Relaxed structures from a DFT study of the gas-phase reaction SiCl3(CH2CH2CH3) + SiF(OSiH3)3 → SiFCl2(CH2CH2CH3) + SiCl(OSiH3)3; second reactant: a molecular model of a fluoride, surface modeled: silica

They can include metastable forms and fragments. Learned potentials proposed many of the starting structures.

A free molecule (3 C, 2 Cl, 1 F, 7 H and 1 Si atoms, singlet), relaxed in ωB97X-D3(BJ):
14
pbc="F F F"
C 1.387 -0.38 -1.545
H 2.461 -0.618 -1.522
H 0.868 -1.207 -2.057
H 1.255 0.527 -2.159
C 0.834 -0.174 -0.135
H 1.006 -1.082 0.466
H 1.391 0.634 0.368
C -0.666 0.161 -0.131
H -1.249 -0.641 -0.616
H -0.863 1.081 -0.711
Si -1.359 0.418 1.553
F -0.597 1.605 2.292
Cl -1.141 -1.239 2.713
Cl -3.329 0.915 1.484
